Relaxed structures from a DFT study of antisite disorder in Al3Ti (I4/mmm); D022 structure, long-range order parameter 0.50, where 1 is ordered and 0 random

They can include metastable forms, forms that only their symmetry keeps from distorting, and reference structures, such as a clean host or a free molecule. Many lattices were held, and may come from another functional. Learned potentials proposed many of the starting structures, and made any amorphous part.

A periodic cell (144 Al and 48 Ti atoms), relaxed in PBEsol with the lattice free:
192
Lattice="-7.9239 7.9554 -8.1604 3.9533 11.8759 8.1155 11.836 3.9705 -8.1213" pbc="T T T"
Al 1.956 11.923 -14.206
Al 3.862 13.866 -14.216
Ti 5.9 9.889 -12.184
Ti 2.026 9.966 -12.199
Al 5.9 13.941 -12.18
Al 7.87 7.944 -12.139
Al 3.924 11.912 -12.122
Al 1.958 8.06 -10.157
Al -0.055 9.958 -10.245
Al 7.897 10.008 -10.155
Al -2.037 11.873 -10.154
Al 1.954 11.886 -10.177
Ti 5.945 11.964 -10.21
Al -0.033 13.832 -10.198
Al 3.887 13.874 -10.174
Al 2.036 15.906 -10.191
Al 5.883 7.906 -10.148
Ti 3.989 9.97 -10.127
Al 7.9 13.936 -10.142
Al 5.875 15.89 -10.131
Al 9.868 5.901 -8.199
Al 1.906 6.022 -8.17
Al 7.913 7.872 -8.183
Ti -0.065 8.004 -8.158
Al 5.919 9.983 -8.195
Al 7.938 19.887 -8.15
Al 5.912 5.959 -8.144
Ti -3.979 8.001 -8.141
Ti 3.894 7.964 -8.132
Al -5.943 9.895 -8.116
Al 1.94 9.935 -8.079
Ti 9.842 9.85 -8.128
Ti -4.033 11.838 -8.126
Al -0.073 11.87 -8.063
Ti 3.963 11.908 -8.086
Ti 7.842 12.028 -8.138
Ti -1.961 13.939 -8.113
Al 1.995 13.885 -8.127
Al 5.825 13.893 -8.1
Ti 7.845 15.84 -8.094
Ti 3.948 15.932 -8.079
Al 5.887 17.874 -8.133
Al 5.92 21.839 -8.145
Al -2.009 9.917 -8.044
Al 11.814 9.889 -6.199
Al 7.876 9.96 -6.161
Al 9.896 11.898 -6.179
Al 5.901 3.931 -6.137
Al 7.907 5.92 -6.094
Al -3.942 6.032 -6.092
Al -0.012 6.016 -6.082
Al 3.864 5.994 -6.141
Al -5.954 7.905 -6.085
Ti -1.976 7.93 -6.061
Al 1.917 7.92 -6.088
Al 5.911 7.924 -6.138
Al 9.888 7.885 -6.137
Al -3.963 9.913 -6.102
Al 4.002 9.861 -6.067
Al -2.028 11.949 -6.139
Al 1.954 11.868 -6.064
Al 5.898 11.929 -6.076
Al -0.036 13.929 -6.092
Al 7.834 13.892 -6.087
Al 5.855 15.809 -6.066
Al 1.936 15.921 -6.068
Al 9.879 15.861 -6.082
Al 7.909 17.831 -6.138
Al 3.941 17.903 -6.102
Al 5.931 19.887 -6.142
Al 9.875 19.874 -6.123
Al 3.892 21.798 -6.096
Al 7.886 21.892 -6.129
Ti -0.036 9.922 -5.985
Ti 3.814 13.908 -6.006
Ti 9.822 9.838 -4.169
Ti -2.084 14.037 -4.163
Al -0.004 3.948 -4.092
Al 3.894 3.913 -4.094
Ti 7.848 3.95 -4.129
Ti -1.965 5.843 -4.059
Al 5.89 5.888 -4.093
Al 0 7.893 -4.057
Al 7.91 7.884 -4.05
Al 11.789 7.909 -4.074
Ti 6.044 9.811 -4.069
Al -1.993 9.889 -4.072
Al 1.937 9.955 -4.08
Ti 4.021 11.83 -4.139
Al 7.918 11.857 -4.119
Al 11.867 11.859 -4.144
Al -3.936 11.955 -4.102
Al -0.122 11.959 -4.095
Al -5.931 13.837 -4.108
Al 9.87 13.886 -4.126
Al -0.076 15.919 -4.081
Ti 7.858 15.899 -4.146
Al 11.845 15.861 -4.096
Al 1.938 17.906 -4.096
Al 5.903 17.86 -4.082
Ti 9.873 17.94 -4.11
Ti 3.943 19.852 -4.087
Al 7.89 19.891 -4.085
Ti 2.002 5.835 -4.024
Ti 9.805 5.965 -4.042
Al -3.928 7.886 -4.049
Al 3.95 7.884 -4.042
Al 1.969 13.831 -4.013
Ti 5.885 13.844 -4
Al 3.907 15.802 -4.006
Al 1.93 7.917 -2.051
Al 3.996 9.881 -2.094
Ti 11.892 9.93 -2.11
Ti -0.021 10.011 -2.14
Al 5.982 11.834 -2.077
Al 9.918 11.829 -2.084
Al 1.96 11.907 -2.081
Ti -0.023 13.877 -2.085
Al 7.937 13.853 -2.093
Al 13.816 15.816 -2.061
Al -1.99 15.906 -2.099
Al 1.923 15.876 -2.063
Al 5.928 15.852 -2.067
Al 9.846 15.905 -2.097
Ti 11.809 17.767 -2.075
Al -0.09 17.944 -2.105
Al 7.922 17.862 -2.063
Al 1.92 19.929 -2.099
Al 0.059 1.946 -2.03
Al 3.893 1.962 -2.045
Al -1.963 3.926 -2.021
Al 1.966 3.905 -2.016
Al -0.01 5.888 -2.012
Al 3.955 5.882 -1.978
Al -1.929 7.901 -2.004
Al 5.936 7.895 -2.029
Al 7.956 9.918 -2.049
Al 13.798 11.929 -2.025
Al -1.996 11.966 -2.036
Al 3.959 13.799 -2.038
Al -3.948 13.864 -2.015
Al 11.893 13.862 -2.045
Al 3.904 17.884 -2.045
Ti 1.94 5.908 -0.11
Ti -0.011 7.999 -0.056
Ti 3.94 7.966 -0.087
Al 1.946 9.898 -0.085
Al -0.031 15.896 -0.08
Ti 0.006 0.048 0.018
Ti 0.055 3.829 0.019
Al 7.92 7.952 -0.02
Al -1.959 9.944 -0.006
Al 5.918 9.94 -0.036
Al 9.922 9.947 -0.015
Ti -0.033 11.856 -0.008
Al 3.935 11.882 -0.018
Ti 7.944 11.885 -0.044
Ti 11.824 11.913 0.044
Al -1.966 13.835 -0.045
Al 5.962 13.833 -0.042
Al 9.868 13.84 -0.016
Al 1.914 13.857 -0.036
Al 3.94 15.814 -0.032
Ti 11.845 15.82 -0.009
Al 7.859 15.888 -0.021
Al -1.997 17.936 -0.049
Al 1.955 17.911 -0.036
Al 3.923 5.98 1.94
Al 1.978 7.944 1.933
Al 1.958 3.969 2.015
Al 5.867 7.995 1.992
Al 3.922 9.877 1.97
Al 7.855 9.956 2.02
Al 1.95 11.859 2.002
Al 5.928 11.885 1.99
Al -0.025 13.85 1.979
Al 3.925 13.841 1.997
Al 7.868 13.796 1.985
Al 1.926 15.861 1.992
Al 5.886 15.856 1.987
Ti 0.08 9.905 2.062
Ti 9.842 11.881 2.056
Ti 2.062 9.901 4.03
Ti 5.84 9.912 4.023
Al 3.959 11.879 4.012
Al 7.829 11.909 3.977
Ti 5.867 13.877 3.978
Ti 9.78 13.876 4.002
Al 3.91 7.949 4.061
Al 1.955 13.859 4.068
Al 3.963 9.984 6.073
Al 5.91 11.91 6.06

A periodic cell (144 Al and 48 Ti atoms), relaxed in PBEsol with the lattice free:
192
Lattice="13.7922 -1.9782 -4.0823 -1.9812 5.9384 -12.2855 5.9091 13.8264 4.0864" pbc="T T T"
Al 7.927 6.01 -14.361
Al 9.869 3.946 -14.344
Al 11.803 5.951 -14.329
Ti 5.95 5.916 -12.359
Al 7.881 3.994 -12.313
Al 11.803 3.988 -12.295
Ti 2.018 5.907 -12.299
Ti 9.821 5.947 -12.327
Ti 13.75 5.986 -12.3
Al 3.975 7.919 -12.257
Ti 5.934 9.839 -12.333
Al 15.718 11.866 -12.259
Ti 13.725 13.836 -12.292
Al 15.796 15.712 -12.306
Al 17.7 17.713 -12.255
Al 7.871 7.905 -12.245
Al 11.789 7.947 -12.249
Ti 9.851 9.894 -12.248
Ti 13.742 9.909 -12.197
Al 11.787 11.83 -12.213
Al 5.938 3.992 -10.285
Al 9.814 4.037 -10.251
Al 13.749 3.984 -10.258
Al 3.953 5.956 -10.27
Ti 11.833 5.994 -10.26
Al 13.823 7.889 -10.261
Ti 3.946 9.998 -10.264
Al 1.891 11.829 -10.263
Al 5.974 11.853 -10.265
Al 13.778 11.901 -10.263
Ti 3.913 13.753 -10.33
Al 11.77 13.89 -10.281
Al 15.766 13.922 -10.29
Al 13.774 15.776 -10.29
Al 11.724 2.074 -10.233
Al 0.03 5.976 -10.247
Al 7.823 5.965 -10.204
Al 5.879 7.943 -10.232
Al 9.805 7.907 -10.205
Al 2.003 7.992 -10.227
Al 0.046 9.907 -10.214
Al 7.856 9.874 -10.185
Al 9.807 11.812 -10.213
Al 7.882 13.802 -10.193
Al 9.821 15.786 -10.223
Al 11.812 17.78 -10.242
Ti 11.886 9.818 -10.103
Ti 15.699 9.91 -10.057
Al 13.776 5.885 -8.254
Al 1.953 6 -8.281
Al 13.773 13.891 -8.252
Ti 15.691 15.874 -8.251
Al 5.913 1.995 -8.168
Al 13.757 2.022 -8.192
Al 9.762 2.061 -8.21
Al 0.015 3.99 -8.183
Al 3.935 4.037 -8.225
Ti 11.768 4.005 -8.226
Al 9.806 5.942 -8.211
Al 11.839 7.856 -8.185
Al 15.742 7.884 -8.173
Ti 3.956 7.973 -8.192
Al 5.886 9.878 -8.177
Al 9.818 9.86 -8.182
Al 3.846 11.878 -8.182
Al 11.812 11.861 -8.189
Al 15.74 11.907 -8.171
Al 5.91 13.8 -8.214
Al 9.868 13.839 -8.185
Ti 3.951 15.733 -8.227
Ti 11.849 15.849 -8.237
Ti 9.823 17.756 -8.15
Ti 7.776 4.003 -8.135
Al 5.869 6.013 -8.133
Al 1.971 9.931 -8.131
Al 13.776 9.885 -8.148
Ti 7.897 11.878 -8.072
Al 17.681 13.935 -8.148
Ti 7.874 15.758 -8.123
Al 5.92 17.755 -8.126
Ti 7.828 7.897 -8.046
Al 13.744 -0.035 -6.162
Al 9.829 0.073 -6.159
Al 11.763 2.091 -6.182
Al 9.789 3.989 -6.176
Al 13.809 3.988 -6.181
Al 1.982 7.838 -6.197
Al 9.859 7.893 -6.181
Al 15.785 9.888 -6.151
Al 13.772 11.935 -6.152
Al 3.893 13.838 -6.163
Al 5.871 15.76 -6.153
Al 13.772 15.878 -6.16
Al 3.908 1.96 -6.135
Al 7.905 1.994 -6.146
Al 1.982 3.975 -6.107
Al 5.857 3.966 -6.086
Al 7.788 5.926 -6.102
Al 11.847 5.871 -6.136
Al 15.731 5.898 -6.15
Al 3.959 5.954 -6.102
Al 13.783 7.856 -6.138
Al 3.915 9.889 -6.091
Al 7.85 9.892 -6.106
Al 11.799 9.878 -6.135
Al 5.944 11.841 -6.106
Al 9.857 11.874 -6.122
Al 17.722 11.891 -6.12
Al 7.972 13.847 -6.086
Al 11.825 13.908 -6.137
Al 15.7 13.927 -6.148
Al 9.874 15.806 -6.135
Ti 3.982 17.778 -6.107
Ti 7.836 17.762 -6.105
Ti 5.843 7.977 -6.037
Ti 13.825 9.918 -4.246
Al 7.962 0.04 -4.066
Al 11.773 0.024 -4.13
Al 1.912 1.907 -4.107
Al 5.908 1.877 -4.064
Al 13.824 1.948 -4.072
Ti 9.884 2.049 -4.136
Al 15.718 3.905 -4.127
Al 7.866 3.95 -4.064
Ti 1.97 5.884 -4.113
Ti 5.806 5.938 -4.052
Al 9.909 5.922 -4.086
Ti 13.785 5.978 -4.142
Ti 7.95 7.905 -4.13
Al 11.844 7.919 -4.091
Al 15.786 7.9 -4.093
Al 9.841 9.851 -4.059
Ti 17.661 9.928 -4.107
Al 3.979 11.84 -4.103
Al 11.832 11.832 -4.093
Al 7.874 11.9 -4.074
Al 15.759 11.903 -4.102
Ti 13.749 13.808 -4.088
Al 5.858 13.871 -4.053
Al 17.695 13.917 -4.108
Al 7.939 15.796 -4.1
Ti 3.916 3.797 -4.01
Al 11.893 3.967 -4.037
Al 3.935 7.91 -4.004
Ti 5.919 9.898 -4.022
Ti 9.961 13.81 -4.011
Al 7.921 1.955 -2.056
Ti 1.893 3.833 -2.11
Al 5.921 3.98 -2.071
Ti 3.836 5.847 -2.087
Al 7.889 5.921 -2.072
Ti 9.91 7.906 -2.103
Al 13.773 7.902 -2.076
Al 11.873 9.838 -2.095
Al 15.761 9.777 -2.077
Al 13.834 11.812 -2.087
Al 17.717 11.828 -2.068
Al 7.883 13.81 -2.051
Al 5.876 15.856 -2.052
Al 5.939 -0.067 -2.002
Al 3.939 1.886 -2.014
Al 11.839 2.012 -2.038
Al 9.884 3.908 -2.018
Ti 13.844 3.976 -2.049
Al 11.913 5.929 -2.017
Al 15.686 5.932 -2.017
Ti 5.965 7.873 -2.034
Al 3.994 9.921 -2.044
Al 7.866 9.858 -2.008
Al 5.935 11.834 -2.006
Al 9.842 11.866 -2.012
Al 11.874 13.819 -2.036
Ti 3.967 3.861 -0.098
Al 5.904 5.887 -0.096
Al 9.883 5.911 -0.065
Al 3.946 7.841 -0.068
Al 1.995 1.916 -0.025
Ti 8.006 7.857 -0.044
Ti 11.788 7.881 0.003
Al 13.774 9.823 -0.024
Ti 5.886 9.853 0.013
Al 9.87 9.886 -0.042
Al 11.914 11.841 -0.026
Al 15.772 11.79 -0.036
Ti 7.874 11.881 0.01
Al 9.858 13.742 0.045
Al 5.859 13.802 0.01
Ti 3.931 9.795 2.028
Al 7.879 9.816 2.015
Al 5.878 11.751 1.988
Al 9.832 11.774 2.091
Al 7.891 13.704 2.11

A periodic cell (144 Al and 48 Ti atoms), relaxed in PBEsol with the lattice free:
192
Lattice="-1.9765 -13.777 -4.0523 13.7995 -1.9383 -4.1303 5.8669 -5.9398 12.2997" pbc="T T T"
Al 9.774 -15.729 -6.17
Al 11.831 -13.729 -6.157
Al 7.773 -13.77 -6.095
Al 9.792 -11.806 -6.091
Al 11.909 -9.861 -6.116
Al 11.779 -3.865 -4.17
Al 11.781 -15.671 -4.092
Al 1.981 -13.789 -4.076
Ti 5.765 -13.781 -4.108
Al 9.78 -13.764 -4.07
Al 11.878 -11.853 -4.05
Al 3.918 -11.785 -4.126
Al 11.863 -7.969 -4.097
Al 9.856 -5.912 -4.069
Al 13.731 -5.915 -4.123
Al 7.82 -15.713 -4.028
Al 7.781 -11.8 -3.968
Al 9.825 -9.883 -4.041
Ti 5.824 -9.827 -4.019
Al 7.829 -7.878 -4.014
Al 11.796 -17.635 -2.132
Al 13.776 -15.73 -2.083
Al -0.001 -13.782 -2.074
Al 7.784 -13.805 -2.065
Ti 9.857 -11.884 -2.054
Al 13.783 -11.879 -2.051
Ti 13.732 -7.917 -2.104
Al 5.907 -3.895 -2.09
Al 9.82 -3.846 -2.069
Al 7.842 -1.978 -2.08
Al 5.851 -15.736 -2.006
Ti 9.834 -15.635 -2.038
Al 11.887 -13.791 -2.042
Al 3.942 -13.746 -2.027
Al 1.989 -11.752 -2.047
Al 5.831 -11.786 -2.037
Al 0.013 -9.855 -2.041
Al 3.915 -9.88 -2.007
Ti 7.911 -9.853 -2.02
Al 11.888 -9.926 -2.032
Al 1.96 -7.911 -2.013
Al 5.916 -7.863 -2.03
Al 9.856 -7.865 -2.02
Al 11.844 -5.854 -2.02
Al 3.98 -5.815 -2.04
Al 7.814 -5.812 -2.047
Al 13.75 -3.895 -2.01
Ti -0.015 -15.617 -0.076
Ti 0.054 -11.862 -0.081
Al 9.944 -9.882 -0.078
Ti 11.825 -7.796 -0.058
Ti 11.765 -3.896 -0.05
Al 13.779 -17.703 -0.041
Al 9.872 -17.645 -0.031
Ti 11.82 -15.783 -0.017
Ti 15.695 -15.813 -0.015
Ti 3.901 -15.661 -0.013
Ti 7.884 -15.721 0.041
Al 1.949 -13.768 -0.035
Al 5.859 -13.752 -0.006
Al 9.875 -13.793 -0.002
Ti 11.838 -11.882 0.029
Al 7.914 -11.823 -0.031
Al 15.764 -11.811 0.044
Al 5.859 -9.937 0.018
Al 13.719 -9.801 0.044
Al 7.818 -7.964 0.008
Al 3.945 -7.863 -0.015
Al 1.939 -5.889 0.032
Al 5.942 -5.872 0.046
Al 9.812 -5.881 -0.031
Ti 13.913 -5.928 -0.01
Ti 3.967 -3.973 0.045
Ti 7.88 -3.912 0.032
Al 2 -2.051 -0.017
Al 5.888 -2.008 0.012
Al 13.783 -13.811 0.064
Ti 3.83 -11.853 0.055
Al 1.972 -9.895 0.075
Ti 0.086 -7.986 0.053
Al 13.776 -19.66 2.03
Al 7.839 -17.659 2.044
Al 11.849 -17.701 2.04
Al 1.943 -15.7 2.018
Al 5.877 -15.701 2.032
Ti 11.783 -9.858 2.044
Al 15.826 -9.84 2.023
Al 5.888 -7.945 2.046
Al 9.87 -7.914 1.965
Al 13.704 -7.827 2.026
Al 7.888 -5.898 2.003
Al 11.854 -5.83 1.958
Al 15.763 -5.805 1.96
Al 9.865 -3.832 2.047
Al 15.702 -17.702 2.066
Al 13.765 -15.784 2.061
Al 9.88 -15.693 2.053
Al 15.686 -13.858 2.091
Al 3.887 -13.783 2.092
Al 7.876 -13.793 2.084
Al 11.864 -13.802 2.086
Al 1.93 -11.905 2.115
Al 5.83 -11.882 2.084
Al 9.905 -11.869 2.103
Ti 13.827 -11.739 2.06
Al 3.898 -9.894 2.126
Al 7.843 -9.934 2.096
Al 1.991 -7.886 2.091
Al 3.972 -5.934 2.059
Al 1.966 -3.964 2.088
Ti 5.898 -3.94 2.057
Al 3.941 -2.033 2.058
Ti 1.96 -17.675 4.02
Al 11.827 -11.857 4.019
Ti 9.792 -9.902 4.049
Al 13.756 -9.836 4.048
Al 7.881 -7.89 4.041
Al 11.745 -7.866 4.049
Al 15.764 -7.793 4.005
Al 9.818 -5.872 4.039
Ti 13.813 -5.816 3.998
Ti 7.795 -3.93 4.032
Al 11.763 -19.682 4.097
Al 15.666 -19.696 4.131
Ti 5.83 -17.639 4.136
Al 9.908 -17.61 4.128
Al 3.894 -15.725 4.13
Al 7.818 -15.749 4.144
Ti 5.897 -13.811 4.149
Ti 9.783 -13.825 4.135
Al 15.685 -11.831 4.139
Ti 4.047 -7.835 4.116
Al 1.976 -5.961 4.067
Al 5.936 -5.884 4.086
Ti 13.759 -17.726 4.182
Ti 17.59 -17.71 4.181
Al 15.685 -15.783 4.182
Al 11.846 -15.719 4.201
Ti 17.647 -13.866 4.152
Ti 13.801 -13.842 4.189
Al 3.886 -11.961 4.23
Al 7.818 -11.857 4.186
Al 5.807 -9.962 4.201
Al 17.688 -9.839 4.195
Ti 3.945 -3.975 4.16
Al 9.813 -19.715 6.137
Al 9.903 -11.864 6.113
Al 17.681 -11.85 6.105
Al 7.871 -9.841 6.15
Al 11.72 -9.823 6.108
Al 15.688 -9.812 6.119
Ti 9.799 -7.837 6.085
Al 13.779 -7.814 6.053
Al 17.677 -7.826 6.098
Al 11.824 -5.902 6.056
Al 5.916 -3.872 6.107
Al 3.878 -17.65 6.197
Al 7.808 -17.702 6.17
Al 11.822 -17.706 6.226
Al 5.858 -15.752 6.247
Al 9.814 -15.693 6.202
Al 3.873 -13.835 6.228
Al 7.824 -13.801 6.196
Al 11.788 -13.814 6.186
Al 15.715 -13.843 6.205
Al 13.686 -11.908 6.201
Ti 5.833 -11.84 6.248
Al 3.906 -9.873 6.224
Al 5.92 -7.867 6.183
Al 3.955 -5.923 6.165
Al 7.892 -5.855 6.202
Ti 13.73 -15.767 6.311
Al 13.735 -9.834 8.142
Ti 11.816 -7.91 8.096
Ti 15.657 -7.837 8.138
Ti 9.959 -5.799 8.146
Ti 7.92 -15.754 8.22
Al 5.852 -13.837 8.204
Al 7.857 -11.792 8.222
Ti 11.775 -11.794 8.216
Al 9.803 -9.778 8.177
Ti 7.897 -7.786 8.194
Al 5.87 -5.905 8.243
Ti 5.885 -17.746 8.283
Al 9.821 -13.77 8.265
Al 5.88 -9.852 8.275
Al 9.828 -7.917 10.175
Al 7.868 -5.904 10.164
Al 5.882 -11.873 10.26
Ti 7.833 -9.85 10.302
Ti 5.859 -7.941 10.318
Al 5.943 -5.94 12.243
